Relaxed structures from a DFT study of these cases:
- an O vacancy with added H near the interface of SiO2 on the polar faces of GaN
- an O vacancy near the interface of SiO2 on the polar faces of GaN

They can include metastable forms and reference structures, such as a clean host or a free molecule. Learned potentials proposed many of the starting structures, and made any amorphous part.

A periodic cell (Ga79H7N75O72Si33, charge +3), relaxed in r2SCAN:
266
Lattice="11.4786 0 0 -0.4415 11.4701 0 0.483 -0.349 25.1699" pbc="T T T"
N 2.308 8.847 0.438
N 8.466 7.202 0.519
N 4.603 11.12 0.597
N 9.395 4.182 0.712
N 3.232 5.735 0.724
N 0.127 6.478 0.73
N 5.421 8.017 0.686
N 6.259 4.884 0.75
N 10.721 9.565 0.83
N 7.733 10.356 0.846
N 1.901 0.464 0.854
N 10.328 1.186 0.914
N 7.211 1.928 0.898
N 1.023 3.469 0.861
N 4.125 2.726 0.975
Ga 10.263 7.736 1.243
Ga 4.082 9.354 1.196
Ga 3.733 0.885 1.337
Ga 8.026 5.431 1.259
Ga 1.891 7.064 1.255
Ga 7.208 8.551 1.315
Ga 1.04 10.092 1.31
Ga 6.769 0.115 1.366
Ga 8.992 2.429 1.43
Ga 2.776 3.999 1.435
Ga 11.134 4.737 1.363
Ga 5.01 6.208 1.36
Ga 0.576 1.704 1.498
Ga 5.897 3.188 1.519
Ga 9.466 10.889 1.488
N 10.27 7.78 3.25
N 4.111 9.32 3.215
N 6.775 0.122 3.345
N 3.698 0.892 3.339
N 11.167 4.723 3.339
N 8.083 5.495 3.263
N 5.007 6.258 3.315
N 1.917 7.049 3.254
N 7.212 8.538 3.281
N 1.039 10.073 3.287
N 0.603 1.681 3.435
N 8.975 2.436 3.397
N 5.894 3.19 3.446
N 2.786 3.979 3.384
N 9.439 10.847 3.425
Ga 1.931 0.378 3.948
Ga 3.237 5.778 3.928
Ga 0.139 6.528 3.883
Ga 8.527 7.261 3.921
Ga 5.435 8.055 3.897
Ga 2.371 8.819 3.908
Ga 10.76 9.542 3.935
Ga 4.569 11.077 3.934
Ga 10.308 1.169 4.014
Ga 7.218 1.897 3.997
Ga 4.109 2.68 3.981
Ga 1.021 3.475 3.994
Ga 9.393 4.237 3.954
Ga 6.34 5 3.959
Ga 7.658 10.315 3.955
N 1.922 0.381 5.932
N 9.398 4.234 5.93
N 6.341 5.002 5.927
N 3.26 5.77 5.901
N 0.154 6.529 5.881
N 8.536 7.272 5.906
N 5.459 8.052 5.891
N 2.381 8.828 5.893
N 10.772 9.559 5.914
N 7.672 10.32 5.934
N 4.582 11.083 5.92
N 10.32 1.159 5.989
N 7.219 1.91 5.954
N 4.118 2.693 5.959
N 1.03 3.461 5.963
Ga 6.791 0.123 6.543
Ga 3.692 0.884 6.507
Ga 0.619 1.662 6.546
Ga 8.98 2.442 6.543
Ga 5.909 3.215 6.52
Ga 2.8 3.999 6.513
Ga 11.167 4.748 6.496
Ga 5.027 6.276 6.53
Ga 1.93 7.044 6.477
Ga 10.296 7.792 6.52
Ga 7.221 8.544 6.546
Ga 4.144 9.306 6.545
Ga 1.045 10.072 6.545
Ga 9.443 10.82 6.541
Ga 8.088 5.508 6.575
N 1.956 7.052 8.435
N 6.808 0.129 8.52
N 3.696 0.889 8.482
N 8.984 2.429 8.508
N 5.912 3.22 8.493
N 2.791 4.019 8.514
N 11.163 4.74 8.472
N 5.047 6.273 8.523
N 10.295 7.801 8.501
N 7.239 8.548 8.537
N 4.164 9.302 8.549
N 9.468 10.817 8.533
N 0.642 1.665 8.584
N 8.08 5.5 8.569
N 1.052 10.08 8.557
Ga 4.135 2.695 8.98
Ga 1.01 3.501 9.027
Ga 0.187 6.539 8.996
Ga 10.302 1.15 9.068
Ga 7.212 1.926 9.117
Ga 9.408 4.209 9.125
Ga 3.278 5.823 9.092
Ga 2.378 8.797 9.128
Ga 4.596 11.115 9.09
Ga 1.981 0.367 9.158
Ga 6.314 4.979 9.209
Ga 8.548 7.28 9.189
Ga 5.507 8.026 9.181
Ga 10.779 9.542 9.185
Ga 7.695 10.326 9.152
N 4.074 2.725 10.908
N 0.255 6.54 10.884
N 10.352 1.156 11.049
N 7.184 1.929 11.083
N 9.418 4.172 11.085
N 3.295 5.806 11.095
N 2.418 8.79 11.112
N 7.752 10.348 11.123
N 4.578 11.142 11.073
N 1.003 3.522 11.203
N 6.259 4.946 11.248
N 8.548 7.262 11.195
N 5.522 8.036 11.23
N 2.009 0.397 11.299
Ga 2.813 4.026 11.307
N 10.821 9.497 11.259
Ga 0.633 1.682 11.404
Ga 4.183 9.342 11.466
Ga 11.128 4.87 11.613
Ga 6.823 0.14 11.714
Ga 3.826 1.016 11.741
Ga 8.963 2.401 11.697
Ga 5.807 3.112 11.708
Ga 10.373 7.615 11.672
Ga 9.516 10.843 11.669
Ga 8.066 5.437 11.755
Ga 1.921 7.011 11.76
Ga 5 6.275 11.948
Ga 7.293 8.598 11.902
Ga 1.129 10.016 11.897
O 10.689 5.973 13.109
O 4.898 2.02 13.157
H 1.711 6.811 13.28
H 10.396 -0.146 13.387
O 8.816 1.821 13.423
O 6.082 11.202 13.426
O 8.198 5.245 13.54
O 7.33 8.879 13.711
O 1.296 9.662 13.664
O 4.735 6.304 13.788
Si 9.61 5.495 14.252
Si 9.533 0.777 14.376
H 1.935 5.827 14.53
Si 6.869 10.246 14.454
Si 4.941 2.399 14.758
O 6.056 3.579 14.851
O 10.112 4.111 14.916
O 3.13 8.084 14.895
Si 2.244 9.474 14.946
O 3.338 10.677 14.935
O 8.196 11.08 14.991
O 3.458 3.019 15.089
Si 3.963 6.737 15.116
O 2.595 5.517 15.193
O 9.627 6.713 15.308
O 10.561 1.524 15.366
O 5.274 1.167 15.726
O 0.926 3.373 15.663
O 5.826 10.104 15.689
Si 10.817 3.056 15.905
Si 2.407 3.916 15.899
O 7.337 5.762 16.015
Si 4.535 11.048 15.985
Si 6.768 4.233 16.167
O 1.415 9.463 16.302
Si 8.495 6.855 16.451
O 4.672 6.632 16.557
O 8.121 8.424 16.632
O 7.885 3.193 16.677
O 10.398 9.82 16.853
O 5.599 4.338 17.289
O 10.305 3.167 17.437
O 2.7 4.177 17.407
Si 0.386 9.544 17.533
Si 8.923 9.563 17.496
O 4.043 10.78 17.484
O 7.976 10.858 17.684
Si 5.248 5.806 17.901
O 9.094 6.381 17.869
Si 8.769 3.075 18.052
O 0.438 8.124 18.322
O 0.821 10.766 18.515
O 6.587 6.327 18.674
O 8.493 1.701 18.818
Si 2.699 4.812 18.91
Si 4.758 -0.234 19.027
Si 7.899 0.206 19.003
O 4.053 5.707 18.968
O 9.284 9.099 19.006
O 6.307 0.198 19.102
O 8.338 4.262 19.067
O 1.404 5.747 19.095
Si 8.127 5.875 19.075
O 3.894 1.111 19.278
Si 0.94 7.229 19.583
O 2.747 3.545 19.865
O 3.924 9.988 19.994
Si 1.097 -0.228 20.075
O 2.252 7.921 20.215
Si 3.038 2.024 20.315
O 8.028 10.96 20.341
O 1.58 1.29 20.362
Si 9.34 10.017 20.358
O 10.58 11.046 20.444
O 8.583 6.517 20.467
O 11.206 7.034 20.65
Si 2.794 9.275 20.928
O 1.541 10.294 21.027
Si 9.749 7.282 21.307
O 9.444 8.866 21.467
O 3.92 2.196 21.653
O 5.325 0.041 22.308
O 3.217 8.869 22.442
Si 4.82 1.485 22.789
O 9.658 6.705 22.836
O 5.719 8.956 23.398
O 6.051 2.233 23.545
O 4.925 4.459 23.509
O 11.08 4.564 23.548
O 1.097 7.645 23.532
O 9.772 2.209 23.637
O 2.333 5.039 23.563
O 1.127 1.181 23.736
O 8.376 4.409 23.65
O 6.973 6.549 23.655
Ga 5.606 10.703 23.742
O 7.795 -0.261 23.798
O 4.279 6.904 23.809
O 8.323 8.617 23.837
Si 2.285 8.683 23.778
O 9.923 10.634 23.822
Ga 0.764 5.886 23.927
Si 8.528 7.029 23.948
O 1.678 10.199 23.868
O 3.704 1.051 23.953
Ga 6.612 3.995 23.954
Ga 10.863 0.877 24.098
Si 9.803 3.752 24.051
Si 3.784 5.375 24.09
Si 5.74 7.555 24.079
Si 8.454 10.155 24.238
Si 2.325 0.278 24.259
H 7.672 1.551 25.04
H 1.515 3.069 25.006
H 11.146 9.335 24.982
H 4.684 2.403 25.128

A periodic cell (Ga79H7N75O72Si33, charge +3), relaxed in r2SCAN:
266
Lattice="11.4786 0 0 -0.4415 11.4701 0 0.483 -0.349 25.1699" pbc="T T T"
N 2.287 8.857 0.439
N 8.449 7.208 0.53
N 4.588 11.123 0.598
N 9.372 4.187 0.712
N 6.241 4.89 0.749
N 3.214 5.743 0.718
N 0.107 6.485 0.727
N 5.405 8.024 0.686
N 10.699 9.572 0.836
N 7.717 10.363 0.846
N 1.874 0.464 0.856
N 10.307 1.193 0.914
N 7.191 1.934 0.902
N 1 3.476 0.858
N 4.103 2.735 0.972
Ga 4.063 9.359 1.2
Ga 3.71 0.893 1.329
Ga 8.006 5.436 1.267
Ga 1.871 7.071 1.254
Ga 10.245 7.744 1.251
Ga 7.19 8.56 1.324
Ga 1.016 10.097 1.321
Ga 6.751 0.122 1.373
Ga 8.971 2.437 1.435
Ga 2.753 4.008 1.432
Ga 11.112 4.745 1.365
Ga 4.991 6.214 1.36
Ga 0.554 1.712 1.501
Ga 5.874 3.196 1.522
Ga 9.446 10.898 1.497
N 1.891 7.064 3.248
N 4.083 9.334 3.213
N 3.668 0.907 3.33
N 11.139 4.737 3.338
N 8.056 5.507 3.268
N 4.983 6.271 3.31
N 10.246 7.795 3.255
N 7.186 8.555 3.287
N 1.011 10.089 3.295
N 6.749 0.138 3.352
N 0.573 1.696 3.433
N 8.95 2.451 3.401
N 5.867 3.207 3.445
N 2.757 3.994 3.377
N 9.412 10.865 3.433
Ga 3.211 5.791 3.924
Ga 0.116 6.541 3.887
Ga 8.502 7.274 3.922
Ga 5.405 8.067 3.896
Ga 2.343 8.832 3.909
Ga 10.733 9.559 3.943
Ga 4.536 11.096 3.933
Ga 1.903 0.398 3.953
Ga 10.283 1.188 4.024
Ga 7.191 1.918 4.002
Ga 4.08 2.696 3.978
Ga 0.993 3.489 3.997
Ga 9.367 4.252 3.962
Ga 6.31 5.015 3.967
Ga 7.631 10.334 3.962
N 1.883 0.411 5.935
N 4.084 2.717 5.944
N 9.367 4.255 5.939
N 6.306 5.026 5.934
N 3.229 5.791 5.884
N 0.125 6.548 5.88
N 8.505 7.292 5.905
N 5.421 8.072 5.883
N 2.348 8.85 5.888
N 10.738 9.588 5.924
N 7.64 10.348 5.946
N 4.539 11.11 5.917
N 10.285 1.185 6.001
N 7.187 1.942 5.959
N 0.993 3.479 5.955
Ga 6.745 0.156 6.532
Ga 3.651 0.921 6.516
Ga 5.862 3.238 6.529
Ga 2.764 4.023 6.513
Ga 11.142 4.764 6.508
Ga 4.982 6.298 6.541
Ga 1.907 7.06 6.48
Ga 10.268 7.812 6.51
Ga 7.18 8.561 6.528
Ga 4.111 9.329 6.541
Ga 1.02 10.1 6.541
Ga 9.412 10.853 6.549
Ga 0.583 1.692 6.572
Ga 8.946 2.467 6.554
Ga 8.054 5.528 6.577
N 1.934 7.07 8.425
N 6.749 0.176 8.504
N 3.639 0.938 8.484
N 8.945 2.464 8.534
N 5.859 3.25 8.5
N 2.747 4.05 8.467
N 11.133 4.761 8.476
N 4.997 6.304 8.53
N 10.263 7.834 8.493
N 7.19 8.571 8.511
N 4.13 9.333 8.538
N 1.026 10.113 8.548
N 0.587 1.697 8.614
N 8.045 5.533 8.583
N 9.429 10.862 8.574
Ga 4.059 2.757 9.026
Ga 0.168 6.564 8.976
Ga 10.261 1.205 9.107
Ga 7.163 1.968 9.119
Ga 1.009 3.543 9.097
Ga 9.384 4.246 9.127
Ga 3.227 5.809 9.149
Ga 2.346 8.813 9.12
Ga 7.617 10.355 9.087
Ga 4.531 11.155 9.071
Ga 1.933 0.403 9.177
Ga 6.26 5.009 9.195
Ga 8.511 7.329 9.159
Ga 5.461 8.054 9.185
Ga 10.767 9.569 9.15
N 3.998 2.796 10.92
N 0.228 6.589 10.859
N 7.652 10.385 11.045
N 4.502 11.184 11.047
N 7.144 1.971 11.088
N 0.951 3.556 11.124
N 9.373 4.229 11.12
N 3.251 5.817 11.088
N 2.375 8.83 11.083
N 10.264 1.198 11.219
N 8.513 7.338 11.179
N 1.944 0.436 11.31
N 6.234 4.986 11.254
N 5.498 8.091 11.255
N 10.792 9.548 11.277
Ga 0.587 1.744 11.452
Ga 4.131 9.38 11.457
Ga 9.42 10.828 11.463
Ga 6.734 0.179 11.644
Ga 11.132 4.906 11.553
Ga 8.029 5.516 11.615
Ga 10.356 7.667 11.627
Ga 3.764 1.084 11.716
Ga 5.726 3.144 11.68
Ga 8.868 2.476 11.785
Ga 2.768 4.061 11.764
Ga 1.912 7.038 11.781
Ga 4.925 6.31 11.938
Ga 7.26 8.677 11.912
Ga 1.125 10.052 11.924
O 10.632 6.084 13.041
O 4.885 2.019 13.163
H 2.727 3.929 13.284
H 1.717 6.912 13.291
O 6.021 11.234 13.36
O 8.213 5.51 13.54
O 8.521 2.414 13.611
O 7.627 9.177 13.676
O 1.422 9.669 13.669
O 4.944 6.346 13.792
H 7.419 5.637 14.089
Si 9.723 5.707 14.293
Si 6.928 10.45 14.417
Si 4.956 2.338 14.766
O 6.114 3.527 14.849
O 3.269 8.051 14.936
O 8.475 0.11 14.988
Si 8.862 1.655 14.954
O 10.16 4.365 15.024
Si 2.34 9.401 14.966
O 3.394 10.647 15.031
Si 4.017 6.618 15.106
O 2.869 5.453 15.244
O 3.539 2.873 15.292
O 9.633 6.929 15.308
O 10.395 1.835 15.41
O 1.024 3.477 15.587
O 5.441 1.121 15.704
O 5.938 10.111 15.652
Si 10.964 3.281 15.931
Si 2.545 4.003 15.878
O 7.588 5.544 15.995
Si 4.631 11.017 16.011
Si 6.881 4.062 16.161
O 1.436 9.364 16.288
O 8.079 2.846 16.427
O 4.921 6.545 16.496
Si 8.564 6.829 16.518
O 8.063 8.342 16.747
O 10.399 9.705 16.862
O 5.826 4.213 17.355
O 10.435 3.339 17.476
O 2.653 4.072 17.455
Si 0.417 9.474 17.518
Si 8.939 9.486 17.539
O 4.208 10.77 17.533
O 8.001 10.793 17.696
Si 5.366 5.734 17.854
O 9.229 6.317 17.883
Si 8.938 2.981 18.003
O 0.47 8.089 18.367
O 0.831 10.73 18.471
O 6.703 6.293 18.625
O 8.691 1.616 18.759
O 8.281 4.17 18.852
Si 2.766 4.772 18.9
O 4.158 5.626 18.896
Si 7.983 0.159 19.025
Si 8.21 5.8 19.049
O 9.302 9.031 19.041
Si 4.86 -0.228 19.078
O 1.508 5.747 19.142
O 6.402 0.274 19.162
O 3.953 1.086 19.316
Si 1.017 7.215 19.624
O 2.828 3.551 19.915
Si 1.15 -0.244 20.029
O 4.049 9.974 20.029
O 2.316 7.947 20.237
O 1.583 1.298 20.272
Si 3.058 2.01 20.317
Si 9.402 9.95 20.387
O 8.11 10.927 20.363
O 8.701 6.344 20.464
O 10.654 10.959 20.456
O 11.281 6.994 20.695
Si 2.877 9.296 20.946
O 1.655 10.353 20.987
Si 9.809 7.2 21.329
O 9.463 8.778 21.472
O 3.882 2.154 21.692
O 5.337 0.033 22.313
O 3.234 8.9 22.478
Si 4.809 1.462 22.811
O 9.663 6.669 22.864
O 5.742 8.953 23.39
O 4.917 4.466 23.5
O 1.098 7.638 23.518
O 6.029 2.229 23.562
O 9.76 2.208 23.631
O 8.358 4.394 23.639
O 11.075 4.55 23.552
O 2.325 5.041 23.557
O 1.119 1.19 23.733
O 6.975 6.555 23.659
O 7.789 -0.259 23.797
O 4.277 6.908 23.804
O 8.347 8.621 23.832
Si 2.267 8.691 23.787
O 9.914 10.643 23.812
Ga 5.602 10.694 23.758
Ga 0.755 5.881 23.93
O 1.628 10.195 23.864
O 3.704 1.005 23.974
Ga 6.597 3.993 23.963
Si 8.526 7.034 23.961
Ga 10.854 0.884 24.102
Si 9.787 3.75 24.053
Si 3.774 5.38 24.085
Si 5.736 7.557 24.081
Si 8.449 10.16 24.24
Si 2.301 0.269 24.263
H 7.651 1.557 25.044
H 1.488 3.075 25.003
H 11.126 9.347 24.988
H 4.669 2.417 25.125

A periodic cell (Ga79H7N75O72Si33, charge +1), relaxed in r2SCAN:
266
Lattice="11.4786 0 0 -0.4415 11.4701 0 0.483 -0.349 25.1699" pbc="T T T"
N 2.292 8.892 0.44
N 8.454 7.247 0.521
N 4.592 11.159 0.601
N 9.376 4.226 0.711
N 6.244 4.928 0.747
N 3.216 5.78 0.725
N 0.108 6.522 0.729
N 5.408 8.06 0.69
N 10.707 9.611 0.833
N 7.721 10.396 0.841
N 1.887 0.506 0.855
N 10.313 1.23 0.912
N 7.196 1.97 0.894
N 1.007 3.517 0.858
N 4.109 2.771 0.968
Ga 4.068 9.395 1.211
Ga 3.72 0.93 1.343
Ga 8.01 5.477 1.27
Ga 1.872 7.108 1.264
Ga 10.249 7.783 1.256
Ga 7.196 8.594 1.327
Ga 1.026 10.137 1.325
Ga 6.758 0.158 1.375
Ga 8.975 2.474 1.437
Ga 2.76 4.044 1.441
Ga 11.116 4.784 1.371
Ga 4.994 6.25 1.368
Ga 0.562 1.751 1.501
Ga 5.881 3.233 1.522
Ga 9.451 10.934 1.497
N 4.092 9.371 3.22
N 6.757 0.175 3.344
N 3.683 0.944 3.332
N 11.148 4.779 3.336
N 8.064 5.55 3.267
N 4.99 6.31 3.314
N 1.897 7.103 3.251
N 10.252 7.834 3.252
N 7.193 8.59 3.285
N 1.022 10.125 3.292
N 0.587 1.734 3.426
N 8.956 2.49 3.393
N 5.878 3.243 3.439
N 2.77 4.033 3.379
N 9.42 10.901 3.425
Ga 3.218 5.833 3.94
Ga 0.121 6.584 3.9
Ga 8.511 7.317 3.939
Ga 5.416 8.104 3.916
Ga 2.352 8.869 3.927
Ga 4.55 11.132 3.95
Ga 1.917 0.435 3.961
Ga 10.293 1.226 4.021
Ga 7.199 1.952 4.01
Ga 4.094 2.733 3.989
Ga 1.003 3.529 4
Ga 9.376 4.291 3.967
Ga 6.319 5.052 3.974
Ga 10.742 9.596 3.951
Ga 7.638 10.37 3.968
N 1.906 0.445 5.926
N 4.102 2.752 5.943
N 1.008 3.524 5.944
N 9.379 4.297 5.929
N 6.315 5.062 5.928
N 3.237 5.837 5.892
N 0.132 6.596 5.881
N 8.519 7.338 5.915
N 5.436 8.11 5.896
N 2.358 8.883 5.899
N 10.752 9.623 5.917
N 7.647 10.383 5.931
N 4.56 11.145 5.922
N 10.3 1.226 5.976
N 7.196 1.972 5.956
Ga 3.673 0.955 6.533
Ga 5.881 3.275 6.549
Ga 2.782 4.061 6.52
Ga 11.156 4.811 6.513
Ga 1.909 7.097 6.513
Ga 10.281 7.858 6.55
Ga 9.419 10.892 6.545
Ga 6.768 0.186 6.565
Ga 0.601 1.729 6.566
Ga 8.959 2.503 6.555
Ga 8.062 5.568 6.584
Ga 4.996 6.333 6.563
Ga 7.195 8.61 6.564
Ga 4.122 9.368 6.563
Ga 1.029 10.14 6.558
N 6.784 0.198 8.529
N 3.679 0.97 8.491
N 8.957 2.499 8.506
N 5.886 3.289 8.507
N 2.778 4.087 8.455
N 11.157 4.815 8.462
N 5.013 6.333 8.535
N 1.924 7.104 8.459
N 10.276 7.891 8.533
N 7.206 8.624 8.539
N 4.136 9.371 8.546
N 1.036 10.156 8.546
N 9.435 10.907 8.505
N 0.622 1.732 8.557
N 8.054 5.569 8.559
Ga 4.087 2.796 9.043
Ga 0.162 6.6 9.05
Ga 10.287 1.225 9.088
Ga 7.183 1.998 9.136
Ga 1.031 3.578 9.075
Ga 9.403 4.287 9.111
Ga 2.348 8.855 9.143
Ga 4.567 11.186 9.111
Ga 1.962 0.446 9.174
Ga 6.287 5.048 9.241
Ga 3.24 5.843 9.17
Ga 8.508 7.347 9.174
Ga 5.47 8.087 9.201
Ga 10.752 9.679 9.19
Ga 7.688 10.403 9.185
N 4.04 2.831 10.927
N 10.323 1.252 11.046
N 1.006 3.586 11.048
N 9.403 4.259 11.044
N 0.168 6.623 10.966
N 7.169 1.993 11.114
N 3.24 5.856 11.093
N 2.378 8.864 11.099
N 7.753 10.427 11.119
N 4.548 11.205 11.088
N 8.519 7.344 11.19
N 5.488 8.104 11.229
N 10.791 9.682 11.229
N 1.983 0.477 11.291
N 6.26 5.025 11.272
Ga 0.616 1.787 11.381
Ga 10.325 7.854 11.461
Ga 4.139 9.4 11.471
Ga 8.954 2.493 11.623
Ga 11.159 4.867 11.625
Ga 6.798 0.18 11.707
Ga 3.8 1.12 11.739
Ga 5.758 3.182 11.72
Ga 2.779 4.088 11.759
Ga 8.076 5.509 11.764
Ga 1.9 7.067 11.829
Ga 7.258 8.688 11.88
Ga 1.116 10.099 11.908
Ga 9.49 10.99 11.95
Ga 4.926 6.327 11.972
O 4.877 2.011 13.17
H 2.724 3.945 13.273
H 1.722 6.974 13.33
O 11.088 5.36 13.361
O 6.164 11.281 13.444
O 8.884 1.974 13.515
O 8.397 5.185 13.503
O 7.36 8.919 13.688
O 1.313 9.706 13.666
O 4.758 6.346 13.796
H 8.968 2.752 14.133
Si 9.694 0.573 14.185
Si 9.797 5.261 14.291
Si 6.914 10.277 14.453
Si 4.923 2.355 14.784
O 6.09 3.509 14.835
O 3.12 8.044 14.942
Si 2.271 9.429 14.935
O 3.381 10.629 14.918
O 8.245 11.097 15.009
O 9.872 3.815 15.064
Si 3.882 6.618 15.134
O 10.725 1.361 15.185
O 3.471 2.877 15.257
O 2.75 5.433 15.311
O 9.789 6.51 15.328
O 0.912 3.381 15.628
O 5.342 1.113 15.718
O 5.874 10.088 15.684
Si 10.893 2.849 15.895
Si 2.428 3.951 15.884
O 7.435 5.64 16
Si 4.565 11.01 15.968
Si 6.78 4.149 16.167
O 1.427 9.484 16.293
Si 8.607 6.72 16.414
O 4.769 6.667 16.535
O 8.239 8.3 16.562
O 7.838 3.063 16.724
O 10.416 9.81 16.873
O 5.583 4.299 17.246
O 10.327 2.862 17.423
O 2.565 3.987 17.468
Si 0.415 9.539 17.524
Si 8.941 9.467 17.469
O 4.046 10.75 17.469
O 7.935 10.718 17.684
Si 5.252 5.783 17.839
O 9.146 6.293 17.875
Si 8.791 2.926 18.04
O 0.468 8.135 18.347
O 0.846 10.768 18.507
O 6.616 6.208 18.666
O 8.482 1.578 18.846
Si 2.681 4.754 18.873
O 4.038 5.653 18.891
Si 4.729 -0.255 19.007
Si 7.873 0.091 18.993
O 8.427 4.154 19.045
O 9.29 9.003 18.986
O 6.286 0.131 19.119
O 1.409 5.727 19.091
Si 8.159 5.764 19.052
O 3.884 1.103 19.273
Si 0.955 7.199 19.583
O 2.74 3.556 19.933
O 3.875 9.986 19.994
Si 1.08 -0.248 20.061
Si 3.026 2.019 20.308
O 2.254 7.882 20.259
Si 9.338 9.94 20.322
O 8 10.839 20.332
O 1.573 1.264 20.374
O 10.553 11.005 20.394
O 8.606 6.415 20.457
O 11.217 6.985 20.653
Si 2.763 9.263 20.936
O 1.488 10.254 21.03
Si 9.75 7.219 21.287
O 9.454 8.805 21.445
O 3.912 2.178 21.65
O 5.326 0.051 22.32
O 3.201 8.901 22.462
Si 4.817 1.495 22.788
O 9.643 6.699 22.841
O 5.727 8.987 23.4
O 6.042 2.26 23.537
O 4.904 4.483 23.519
O 1.071 7.689 23.542
O 9.766 2.244 23.635
O 8.355 4.423 23.642
O 11.072 4.59 23.554
O 2.318 5.089 23.566
O 1.121 1.228 23.739
O 6.971 6.589 23.663
O 7.79 -0.224 23.797
O 4.281 6.935 23.808
Si 2.26 8.727 23.788
O 8.34 8.658 23.823
Ga 5.602 10.729 23.763
O 9.918 10.677 23.816
Ga 0.744 5.927 23.932
Si 8.526 7.071 23.948
O 1.652 10.241 23.869
O 3.702 1.071 23.958
Ga 6.595 4.022 23.958
Ga 10.857 0.918 24.103
Si 9.787 3.787 24.053
Si 3.77 5.414 24.096
Si 5.735 7.59 24.087
Si 8.451 10.194 24.235
Si 2.313 0.317 24.264
H 7.658 1.591 25.037
H 1.496 3.119 25.004
H 11.135 9.38 24.986
H 4.664 2.449 25.122
